Relaxed structures from a DFT study of these cases:
- Cu on Ga's site with added H near the interface of amorphous Al2O3 on amorphous InGaZnO4
- Cu on Ga's site near the interface of amorphous Al2O3 on amorphous InGaZnO4

They can include metastable forms and reference structures, such as a clean host or a free molecule. Learned potentials proposed many of the starting structures, and made any amorphous part.

A periodic cell (Al52CuGa19HIn20O158Zn20, charge +1), relaxed in r2SCAN:
271
Lattice="11 0 0 0 11 0 0 0 25.6374" pbc="T T T"
O 7.577 9.488 0.22
O 0.279 9.923 0.242
Ga 8.302 3.747 0.299
In 2.578 3.951 0.494
Zn 6.949 0.254 0.697
Zn 3.555 0.541 0.683
O 5.717 7.189 0.662
In 9.411 9.097 1.046
Ga 5.697 5.303 1.072
O 8.986 5.323 1.066
In 3.592 7.523 1.078
O 1.4 7.726 1.131
O 5.853 3.232 1.177
In 10.958 6.152 1.152
O 3.844 5.39 1.323
O 9.073 2.664 1.613
Zn 10.975 2.9 1.627
O 3.336 9.832 1.628
O 0.403 0.979 1.74
O 3.084 2.199 1.65
Zn 1.459 9.645 1.841
O 0.927 4.472 2.165
O 5.82 0.291 2.369
O 9.61 7.544 2.527
O 8.771 10.61 2.464
Ga 5.785 2.123 2.573
O 6.405 5.564 2.868
Zn 8.444 5.806 2.905
Ga 10.347 0.321 3.074
O 4.311 7.708 3.088
Ga 2.831 2.024 3.442
Zn 8.834 2.887 3.507
O 0.364 9.733 3.476
In 4.255 9.894 3.522
O 1.018 6.729 3.675
O 7.14 2.11 3.841
O 4.584 2.702 3.887
Ga 1.312 4.892 3.945
Zn 4.984 4.709 3.961
Ga 10.693 7.985 3.964
In 7.361 10.922 4.138
O 2.888 0.386 4.239
O 9.356 4.57 4.232
Zn 2.846 7.131 4.206
In 6.042 7.332 4.299
O 1.631 3.031 4.363
O 10.092 1.478 4.483
O 3.196 5.214 4.54
O 6.009 9.393 4.486
O 7.93 6.94 5.048
Zn 1.541 10.154 5.019
O 2.919 8.824 5.099
Ga 5.731 2.437 5.479
O 6.168 4.251 5.542
O 8.743 10.081 5.511
Zn 0.079 2.987 5.627
O 10.665 8.169 5.763
O 6.555 0.889 5.938
O 0.826 4.944 5.868
In 8.316 5.032 5.947
O 5.07 6.83 6.143
In 2.753 4.052 6.305
In 9.758 0.567 6.493
O 4.113 2.376 6.542
In 8.677 8.273 6.637
Zn 0.326 6.583 6.723
O 0.823 10.764 6.732
Zn 2.689 0.933 6.932
In 3.837 8.282 6.901
O 9.695 2.652 7.005
O 1.46 2.557 7.127
O 4.13 10.404 7.211
Zn 5.705 5.38 7.323
O 9.454 6.333 7.374
O 1.748 7.704 7.634
In 6.337 10.847 7.686
O 7.468 4.502 7.786
O 7.038 8.845 7.881
Ga 0.806 9.302 7.898
O 3.953 4.529 8.011
O 8.407 0.447 8.152
Ga 4.333 2.643 8.476
In 8.088 2.601 8.488
O 6.062 1.962 8.554
O 10.095 9.068 8.589
In 0.276 3.064 8.784
O 3.2 1.179 8.972
Zn 8.654 5.519 8.997
O 4.173 8.366 9.001
Ga 3.802 10.274 9.079
O 5.818 6.01 9.338
O 1.929 9.782 9.373
O 10.883 1.155 9.554
O 9.485 3.827 9.626
In 6.227 8.022 9.623
Zn 2.287 7.684 9.697
Ga 4.242 5.209 9.808
O 5.508 10.611 9.813
O 1.742 3.868 10.009
In 9.284 10.968 10.012
Zn 1.594 0.572 10.068
Ga 9.99 7.932 10.102
O 8.34 7.043 10.18
O 4.492 3.362 10.31
O 0.484 6.972 10.405
Zn 6.035 1.577 10.518
O 8.015 1.596 10.568
O 3.127 6.289 10.724
Ga 2.89 2.985 11.25
O 9.724 9.39 11.277
In 1.282 5.356 11.601
O 2.214 1.345 11.689
In 9.255 2.854 11.688
O 6.026 8.662 11.697
Zn 5.066 10.4 11.834
Zn 7.812 6.267 11.932
O 3.442 9.262 11.893
O 5.258 1.224 12.242
O 0.026 3.658 12.238
Cu 4.49 7.777 12.268
O 8.122 4.491 12.379
O 2.901 4.214 12.582
O 10.121 1.056 12.74
O 5.718 6.501 12.785
Ga 0.954 1.232 13.024
Ga 9.804 8.952 13.073
O 8.367 7.715 13.196
Ga 2.276 9.079 13.341
Zn 4.377 5.041 13.402
O 0.527 8.283 13.421
O 3.222 7.268 13.454
O 0.549 5.619 13.607
Ga 5.917 2.051 13.699
Ga 6.618 8.022 13.714
O 7.768 2.165 13.799
O 1.544 10.724 13.905
O 5.862 3.861 13.965
Al 0.09 3.983 14.042
Al 7.749 4.049 14.052
O 6.672 9.96 14.23
H 7.664 10.038 14.242
O 0.98 2.471 14.333
Al 0.614 6.97 14.638
O 9.397 9.956 14.559
In 9.369 1.154 14.797
O 9.451 3.77 14.824
O 7.479 5.584 15.039
O 3.127 9.195 15.085
O 5.702 7.582 15.329
O 5.339 1.385 15.365
O 4.12 5.679 15.38
Al 3.652 7.482 15.364
O 10.194 7.252 15.615
O 1.973 6.763 15.691
Al 1.972 10.421 15.659
O 3.086 3.381 15.835
Al 5.826 5.662 15.842
Al 6.249 10.916 15.763
O 0.681 4.263 16.038
Al 9.803 8.994 16.047
Al 1.426 2.511 16.079
Al 2.462 5.034 16.077
Al 8.643 6.493 16.081
O 7.891 0.319 16.257
O 2.264 0.989 16.303
O 0.444 9.683 16.349
Al 4.604 2.726 16.408
O 8.177 8.246 16.375
O 10.558 1.879 16.486
Al 9.847 3.586 16.669
O 5.771 4.06 16.757
O 5.519 9.741 16.815
Al 6.505 8.198 16.955
O 8.104 2.813 17.247
O 8.954 5.141 17.196
O 3.938 7.653 17.313
O 6.676 6.351 17.384
Al 7.296 4.321 17.632
O 2.716 10.142 17.665
Al 7.931 1.168 17.809
O 2.511 5.214 17.847
O 4.31 1.905 17.922
Al 4.176 9.297 17.869
Al 2.638 1.044 18.147
O 1.558 2.583 18.06
Al 0.963 9.585 18.071
Al 2.72 6.868 18.362
O 10.345 3.519 18.502
O 6.502 0.529 18.64
O 1.365 7.952 18.555
O 10.183 9.103 18.566
Al 10.907 1.795 18.657
Al 1.171 4.303 18.664
O 6.738 8.479 18.726
O 0.886 0.208 18.829
O 9.345 0.83 18.791
O 0.136 5.75 18.914
Al 9.475 5.043 19.228
Al 7.214 6.77 19.167
O 7.486 4.73 19.345
O 8.952 6.83 19.335
Al 10.698 7.443 19.287
Al 5.125 1.502 19.474
O 4.551 9.339 19.641
Al 9.484 10.306 19.672
Al 6.386 9.956 19.8
O 3.346 0.876 19.886
O 3.458 6.736 19.962
O 1.899 4.239 20.357
O 5.951 6.376 20.357
O 0.467 1.92 20.452
O 5.991 2.795 20.455
O 7.996 10.169 20.518
Al 0.985 0.201 20.726
Al 6.159 4.613 20.797
Al 4.851 7.756 20.753
O 5.576 0.343 20.878
O 2.071 9.757 20.856
O 9.782 4.705 20.955
O 0.112 7.481 21.014
Al 3.763 10.465 20.96
Al 2.96 5.473 21.083
O 10.453 10.375 21.095
Al 1.314 2.997 21.49
O 6.209 8.77 21.463
O 4.39 4.571 21.65
Al 6.603 1.652 21.822
Al 0.066 5.783 21.825
Al 1.669 8.176 21.783
O 3.623 8.25 22.014
Al 7.596 9.61 22.147
O 8.269 2.336 22.249
O 1.834 6.286 22.171
O 7.195 4.852 22.307
Al 8.875 4.187 22.395
O 1.009 0.475 22.542
O 2.707 2.452 22.508
O 0.457 3.982 22.643
O 3.878 10.933 22.769
Al 4.153 3.366 22.927
Al 10.616 10.246 22.881
O 6.995 0.102 23.014
O 9.069 9.078 22.999
O 5.617 2.39 23.134
O 9.798 5.937 23.104
Al 2.479 0.853 23.317
O 0.776 8.865 23.283
O 5.033 6.444 23.611
Al 4.156 7.916 23.64
Al 6.587 5.761 23.711
Al 9.289 7.462 23.769
Al 5.359 10.834 23.755
Al 8.706 1.716 23.87
O 10.005 0.534 24.193
O 9.321 3.537 24.201
O 7.589 7.166 24.197
Al 0.105 3.948 24.333
O 5.371 9.127 24.256
O 4.068 3.476 24.694
O 2.843 8.067 24.776
O 2.154 0.537 24.977
Al 5.721 2.646 25.026
Al 1.056 8.405 25.016
O 6.699 4.608 25.097
O 5.206 0.812 25.246
O 7.509 1.955 25.184
O 1.009 5.16 25.211
O 10.276 7.672 25.235
Al 6.568 8.223 25.203
O 0.592 2.587 25.346
Al 0.446 0.754 25.504

A periodic cell (Al52CuGa19HIn20O158Zn20, net moment 1 μB), relaxed in r2SCAN:
271
Lattice="11 0 0 0 11 0 0 0 25.6374" pbc="T T T"
O 7.576 9.485 0.233
O 0.275 9.911 0.25
Ga 8.307 3.744 0.317
In 2.577 3.943 0.504
Zn 6.927 0.25 0.666
Zn 3.555 0.527 0.66
O 5.728 7.196 0.747
Ga 5.697 5.299 1.086
O 8.973 5.314 1.119
In 3.576 7.503 1.093
In 9.406 9.082 1.06
O 5.842 3.221 1.185
In 10.944 6.134 1.169
O 1.377 7.711 1.165
O 3.841 5.375 1.342
O 3.08 2.185 1.644
O 9.085 2.65 1.62
Zn 10.989 2.883 1.641
O 3.332 9.819 1.611
O 0.413 0.96 1.749
Zn 1.457 9.634 1.853
O 0.925 4.466 2.191
O 5.822 0.278 2.357
O 8.791 10.591 2.479
Ga 5.784 2.108 2.577
O 9.626 7.54 2.551
O 6.386 5.533 2.89
Zn 8.442 5.806 2.965
Ga 10.362 0.3 3.09
O 4.26 7.691 3.111
Ga 2.828 2.008 3.436
Zn 8.836 2.871 3.51
O 0.389 9.723 3.514
In 4.253 9.872 3.5
O 7.14 2.089 3.842
O 1.023 6.702 3.752
O 4.579 2.674 3.896
Zn 4.957 4.683 3.969
Ga 1.315 4.859 3.984
Ga 10.713 7.98 3.987
In 7.358 10.905 4.123
O 2.901 0.359 4.195
O 9.342 4.537 4.276
Zn 2.846 7.11 4.295
In 6.015 7.307 4.274
O 1.619 2.992 4.365
O 10.088 1.455 4.499
O 6.008 9.372 4.465
O 3.18 5.175 4.583
O 7.905 6.883 5.01
O 2.927 8.83 5.147
Zn 1.578 10.192 5.053
Ga 5.712 2.412 5.496
O 6.144 4.229 5.544
O 8.735 10.044 5.481
Zn 0.104 2.921 5.649
O 10.622 8.115 5.792
O 6.56 0.87 5.945
O 0.823 4.875 5.922
In 8.253 4.978 5.969
O 5.03 6.816 6.106
In 2.772 4.024 6.386
In 9.736 0.521 6.488
O 4.141 2.329 6.598
In 8.626 8.224 6.593
Zn 0.25 6.511 6.731
O 0.779 10.725 6.743
In 3.861 8.283 6.934
O 9.713 2.607 7.043
Zn 2.754 0.904 7.091
O 1.488 2.481 7.166
Zn 5.62 5.366 7.329
O 4.111 10.377 7.349
O 9.367 6.29 7.398
O 1.702 7.649 7.619
In 6.306 10.811 7.677
O 7.413 4.397 7.8
O 7 8.804 7.799
Ga 0.772 9.262 7.896
O 3.965 4.505 8.055
O 8.4 0.399 8.151
In 8.07 2.536 8.528
Ga 4.39 2.699 8.554
O 10.075 9.038 8.643
O 6.053 1.862 8.653
In 0.21 3.03 8.753
Zn 8.501 5.5 9.029
O 4.143 8.277 9.037
O 3.314 1.16 9.12
O 5.899 6.103 9.2
O 1.892 9.758 9.349
Ga 3.819 10.166 9.279
O 10.887 1.141 9.587
Zn 2.233 7.514 9.555
In 6.277 8.123 9.647
O 9.436 3.808 9.662
O 5.656 10.363 9.827
Zn 1.617 0.561 10.034
O 1.667 3.839 9.989
In 9.321 10.902 9.994
Ga 9.946 7.889 10.146
Ga 4.628 5.296 10.242
O 8.281 7.053 10.228
O 4.535 3.417 10.381
O 0.441 6.902 10.386
Zn 6.085 1.264 10.546
O 8.043 1.502 10.593
O 3.109 6.317 10.784
Ga 2.893 2.995 11.182
O 9.721 9.356 11.32
In 1.139 5.245 11.529
O 3.419 9.41 11.634
O 2.2 1.377 11.66
In 9.207 2.822 11.719
Cu 4.394 7.55 11.683
O 5.467 5.921 11.924
Zn 7.532 6.272 11.965
O 6.002 8.534 11.976
O 5.22 1.213 12.24
O 0.012 3.571 12.309
Zn 5.093 10.303 12.315
O 8.195 4.547 12.392
O 2.827 4.205 12.559
O 10.132 0.99 12.735
Ga 2.121 9.154 12.888
Ga 0.931 1.311 12.953
Ga 9.733 8.97 13.134
Zn 4.462 4.812 13.275
H 2.717 6.745 13.28
O 8.322 7.725 13.263
O 0.514 8.273 13.34
O 3.169 7.575 13.495
O 0.606 5.623 13.598
Ga 5.984 2.01 13.669
O 7.84 2.171 13.736
Ga 6.701 8.435 13.776
O 1.642 10.701 13.764
O 5.935 3.822 13.969
Al 7.807 4.059 14.042
O 6.342 10.217 14.045
Al 0.134 3.977 14.102
O 0.99 2.415 14.37
Al 0.601 6.996 14.633
O 9.577 9.942 14.664
In 9.383 1.084 14.782
O 9.478 3.787 14.84
O 7.486 5.586 15.007
O 4.13 5.69 15.197
O 5.708 7.609 15.193
Al 3.659 7.479 15.322
O 5.39 1.458 15.378
O 3.274 9.301 15.425
Al 1.907 10.457 15.492
O 1.992 6.773 15.648
O 10.22 7.266 15.647
Al 6.318 10.965 15.638
O 3.104 3.381 15.837
Al 5.832 5.697 15.767
O 0.722 4.264 16.002
Al 8.636 6.52 16.042
Al 1.453 2.486 16.112
Al 2.475 5.041 16.056
O 7.928 0.351 16.227
Al 9.859 9.002 16.196
O 2.272 0.924 16.32
O 8.175 8.268 16.332
Al 4.635 2.756 16.417
O 0.566 9.662 16.351
O 10.56 1.881 16.503
Al 9.821 3.579 16.673
O 5.752 4.13 16.738
O 5.647 9.791 16.746
Al 6.521 8.22 16.971
Al 4.001 9.387 17.08
O 8.083 2.855 17.232
O 8.958 5.167 17.167
O 4.015 7.634 17.233
O 6.678 6.388 17.333
Al 7.286 4.385 17.607
Al 7.934 1.203 17.777
O 2.543 5.265 17.824
O 4.313 1.957 17.938
O 2.832 10.2 17.965
O 1.575 2.592 18.051
Al 1.076 9.625 18.086
Al 2.678 1.054 18.206
Al 2.814 6.925 18.374
O 10.181 9.123 18.434
O 10.345 3.53 18.486
O 1.395 7.957 18.508
O 6.498 0.594 18.596
Al 10.896 1.803 18.656
Al 1.21 4.327 18.657
O 6.795 8.514 18.707
O 0.868 0.23 18.835
O 9.319 0.827 18.792
O 0.151 5.751 18.887
Al 9.479 5.067 19.203
Al 7.233 6.812 19.164
Al 10.735 7.449 19.232
O 7.497 4.787 19.318
O 8.982 6.863 19.291
Al 5.138 1.571 19.497
Al 9.441 10.271 19.639
Al 6.351 10.047 19.653
O 3.371 0.965 19.949
O 4.679 9.343 19.855
O 3.475 6.756 19.981
O 1.92 4.243 20.349
O 5.963 6.419 20.343
O 0.458 1.933 20.45
O 6.001 2.874 20.455
O 7.939 10.06 20.483
Al 0.957 0.202 20.726
Al 6.162 4.675 20.81
Al 4.896 7.821 20.843
O 5.666 0.427 20.871
O 9.77 4.739 20.934
O 2.07 9.772 20.855
Al 3.77 10.48 20.918
O 0.128 7.513 20.966
Al 2.956 5.503 21.09
O 10.419 10.368 21.065
Al 1.311 3.01 21.487
O 4.387 4.619 21.683
Al 6.613 1.702 21.826
Al 0.038 5.82 21.799
Al 1.683 8.18 21.789
O 6.222 8.594 21.832
O 3.569 8.177 22.079
O 1.786 6.265 22.166
Al 7.578 9.591 22.159
O 8.281 2.364 22.253
O 7.203 4.888 22.32
Al 8.892 4.216 22.403
O 0.994 0.468 22.532
O 2.695 2.467 22.523
O 0.404 3.961 22.635
O 3.898 10.933 22.738
Al 4.146 3.389 22.937
Al 10.601 10.232 22.871
O 7.017 0.116 23.036
O 9.075 9.086 23.008
O 5.629 2.44 23.135
O 9.778 5.963 23.082
Al 2.483 0.839 23.291
O 0.768 8.858 23.285
Al 6.592 5.774 23.742
Al 4.155 7.908 23.687
Al 5.367 10.805 23.746
O 5.024 6.429 23.754
Al 9.27 7.473 23.784
Al 8.692 1.706 23.87
O 10.003 0.533 24.191
O 9.316 3.548 24.224
Al 0.106 3.92 24.336
O 7.596 7.157 24.271
O 5.303 9.145 24.383
O 4.061 3.479 24.704
O 2.814 8.031 24.804
O 2.151 0.518 24.954
Al 5.72 2.655 25.027
Al 1.042 8.39 25.026
O 6.705 4.601 25.119
O 5.2 0.823 25.221
O 7.508 1.956 25.193
O 0.995 5.139 25.223
O 10.273 7.658 25.244
Al 6.545 8.216 25.245
O 0.595 2.568 25.355
Al 0.448 0.737 25.5

A periodic cell (Al52CuGa19HIn20O158Zn20, net moment 1 μB), relaxed in r2SCAN:
271
Lattice="11 0 0 0 11 0 0 0 25.6374" pbc="T T T"
Ga 8.31 3.725 0.326
O 7.598 9.488 0.266
O 0.289 9.919 0.275
In 2.588 3.944 0.521
Zn 6.908 0.245 0.65
Zn 3.578 0.516 0.67
O 5.744 7.195 0.759
Ga 5.715 5.301 1.101
O 8.996 5.294 1.107
In 3.593 7.502 1.111
In 9.425 9.08 1.104
O 5.874 3.218 1.202
In 10.961 6.129 1.157
O 1.393 7.708 1.17
O 3.86 5.373 1.364
O 3.102 2.178 1.641
O 9.081 2.631 1.637
O 3.364 9.807 1.621
Zn 10.983 2.881 1.657
O 0.43 0.963 1.782
Zn 1.492 9.627 1.859
O 0.937 4.459 2.186
O 5.829 0.264 2.336
Ga 5.827 2.081 2.58
O 9.663 7.501 2.567
O 8.849 10.542 2.576
O 6.425 5.53 2.902
Zn 8.475 5.764 2.956
Ga 10.421 0.283 3.148
O 4.318 7.691 3.125
Ga 2.869 1.982 3.431
Zn 8.864 2.816 3.538
O 0.44 9.69 3.522
In 4.334 9.869 3.495
O 1.111 6.693 3.75
O 7.163 2.041 3.871
O 4.616 2.653 3.892
Zn 5 4.661 3.969
Ga 1.362 4.846 3.968
Ga 10.773 7.936 3.988
O 2.957 0.337 4.205
In 7.468 10.891 4.234
O 1.655 2.97 4.347
O 9.352 4.505 4.267
Zn 2.929 7.095 4.339
In 6.078 7.306 4.295
O 6.093 9.37 4.462
O 10.106 1.412 4.562
O 3.222 5.145 4.582
Zn 1.645 10.127 5.03
O 7.943 6.875 5.082
O 3.021 8.812 5.192
Ga 5.742 2.365 5.49
Zn 0.107 2.873 5.609
O 6.168 4.186 5.552
O 8.8 10.064 5.665
O 10.691 8.071 5.788
O 0.836 4.832 5.891
O 6.597 0.848 6.002
In 8.294 4.948 5.977
O 5.042 6.784 6.094
In 2.78 3.978 6.349
O 4.129 2.271 6.554
In 9.85 0.482 6.724
Zn 0.304 6.465 6.724
In 8.71 8.199 6.687
O 0.91 10.671 6.747
Zn 2.758 0.827 7.032
O 9.692 2.614 7.04
In 3.93 8.242 6.997
O 1.491 2.459 7.144
Zn 5.639 5.32 7.282
O 9.434 6.205 7.4
O 4.191 10.324 7.406
O 1.807 7.552 7.619
In 6.376 10.761 7.734
O 7.42 4.372 7.808
O 6.992 8.743 7.85
Ga 0.847 9.157 7.854
O 3.977 4.447 8.049
O 8.407 0.36 8.322
In 8.048 2.514 8.52
Ga 4.365 2.624 8.482
O 10.128 8.86 8.47
O 6.025 1.814 8.61
In 0.2 3.075 8.689
Zn 8.509 5.479 9.012
O 3.289 1.12 9.085
O 5.879 6.092 9.13
O 10.843 1.067 9.238
O 4.131 8.255 9.156
O 1.891 9.709 9.344
Ga 3.825 10.152 9.312
Zn 2.275 7.428 9.59
O 9.466 3.816 9.671
In 6.256 8.075 9.702
Zn 1.532 0.567 9.839
O 1.627 3.815 10.006
Ga 9.973 7.858 10.041
O 5.645 10.348 9.96
Ga 4.655 5.19 10.134
O 8.298 7.015 10.207
In 9.327 0.12 10.289
O 4.529 3.305 10.344
O 0.472 6.868 10.374
Zn 5.976 1.398 10.54
O 7.914 1.693 10.604
O 3.141 6.15 10.8
Ga 2.876 2.957 11.137
O 9.67 9.302 11.204
O 2.123 1.332 11.555
In 1.193 5.23 11.571
H 2.982 0.008 11.739
In 9.184 2.929 11.687
O 3.286 10.053 11.671
O 5.586 5.67 11.811
Zn 7.587 6.271 11.95
Cu 4.383 7.117 12.018
O 5.88 8.365 12.035
O 10.073 0.886 12.243
Zn 5.269 10.243 12.186
O 5.225 1.18 12.272
O 0.092 3.375 12.366
O 8.309 4.608 12.489
O 2.8 4.058 12.603
Ga 0.769 1.384 12.793
Ga 9.737 8.973 13.015
Ga 2.146 9.217 12.959
O 8.319 7.748 13.224
Zn 4.459 4.689 13.264
O 3.277 7.849 13.343
O 0.499 8.288 13.254
O 0.338 5.576 13.48
Ga 6.061 1.942 13.671
O 7.932 2.144 13.732
O 1.509 10.766 13.73
Ga 6.705 8.425 13.789
O 5.979 3.753 13.943
O 6.418 10.225 14.028
Al 0.035 3.935 14.137
Al 7.793 4.069 14.082
O 0.541 2.137 14.454
Al 0.56 6.963 14.47
O 9.565 10.015 14.518
In 9.444 1.129 14.853
O 9.408 3.792 14.944
O 7.442 5.617 15.005
O 4.135 5.709 15.083
Al 3.595 7.525 15.126
O 5.701 7.637 15.189
O 5.441 1.455 15.39
O 1.973 6.741 15.437
O 3.138 9.349 15.403
O 10.2 7.287 15.533
Al 1.786 10.516 15.46
Al 6.349 10.953 15.64
O 3.097 3.347 15.748
O 0.788 4.246 15.821
Al 5.79 5.768 15.774
Al 2.493 5.043 15.946
Al 8.635 6.53 16.009
Al 9.817 9.024 16.005
Al 1.391 2.496 16.122
O 7.961 0.342 16.259
O 2.206 0.945 16.325
O 8.165 8.289 16.298
Al 4.626 2.755 16.393
O 0.441 9.742 16.362
O 10.487 1.92 16.663
O 5.696 4.178 16.721
O 5.594 9.797 16.709
Al 9.667 3.559 16.771
Al 6.493 8.247 16.965
Al 3.925 9.395 17.007
O 3.96 7.639 17.137
O 8.908 5.201 17.176
O 7.985 2.88 17.293
O 6.637 6.421 17.349
Al 7.209 4.448 17.633
O 2.493 5.297 17.726
Al 7.914 1.206 17.815
O 4.285 1.979 17.924
O 1.555 2.651 18.037
O 2.802 10.212 17.962
Al 1.018 9.653 18.104
Al 2.644 1.066 18.209
Al 2.801 6.944 18.322
O 10.303 3.582 18.519
O 1.38 7.969 18.454
O 6.461 0.598 18.587
O 10.223 9.163 18.6
Al 10.865 1.841 18.67
Al 1.212 4.371 18.661
O 6.782 8.554 18.694
O 0.866 0.283 18.844
O 9.281 0.864 18.861
O 0.142 5.783 18.909
Al 9.464 5.112 19.24
Al 7.222 6.861 19.18
O 7.472 4.833 19.337
O 8.97 6.896 19.308
Al 10.735 7.491 19.262
Al 5.114 1.598 19.493
Al 6.331 10.076 19.661
Al 9.425 10.308 19.707
O 3.359 0.99 19.947
O 3.463 6.772 19.938
O 4.671 9.367 19.884
O 1.939 4.268 20.336
O 5.987 2.906 20.446
O 5.955 6.462 20.359
O 0.457 1.975 20.46
O 7.909 10.061 20.508
Al 0.942 0.241 20.749
Al 6.153 4.709 20.822
O 5.658 0.464 20.873
Al 4.884 7.849 20.858
O 2.048 9.797 20.866
Al 3.749 10.507 20.921
O 9.761 4.769 20.961
O 0.126 7.532 20.996
Al 2.959 5.541 21.079
O 10.392 10.444 21.128
Al 1.331 3.042 21.489
O 4.386 4.655 21.686
Al 6.604 1.733 21.823
Al 0.04 5.836 21.828
Al 1.675 8.201 21.808
O 6.198 8.61 21.879
O 3.557 8.175 22.088
O 1.791 6.281 22.17
Al 7.569 9.598 22.186
O 8.275 2.38 22.255
O 7.199 4.911 22.331
Al 8.883 4.231 22.421
O 2.71 2.494 22.529
O 1.006 0.502 22.554
O 0.423 3.987 22.64
O 3.896 10.944 22.741
Al 4.152 3.428 22.948
Al 10.603 10.261 22.909
O 7.017 0.134 23.046
O 9.073 9.098 23.03
O 5.633 2.476 23.136
O 9.784 5.977 23.113
Al 2.495 0.868 23.31
O 0.772 8.883 23.307
Al 4.165 7.921 23.696
Al 5.368 10.809 23.742
Al 6.593 5.788 23.761
O 5.023 6.436 23.769
Al 9.273 7.489 23.808
Al 8.692 1.709 23.867
O 10.006 0.543 24.214
O 9.325 3.547 24.223
Al 0.116 3.921 24.341
O 7.599 7.169 24.291
O 5.31 9.159 24.409
O 4.069 3.496 24.717
O 2.827 8.045 24.817
O 2.163 0.529 24.971
Al 5.727 2.671 25.031
Al 1.055 8.402 25.042
O 6.71 4.604 25.127
O 5.202 0.838 25.209
O 7.513 1.963 25.193
O 1.015 5.138 25.221
O 10.281 7.672 25.265
Al 6.556 8.23 25.269
O 0.594 2.572 25.372
Al 0.461 0.744 25.527
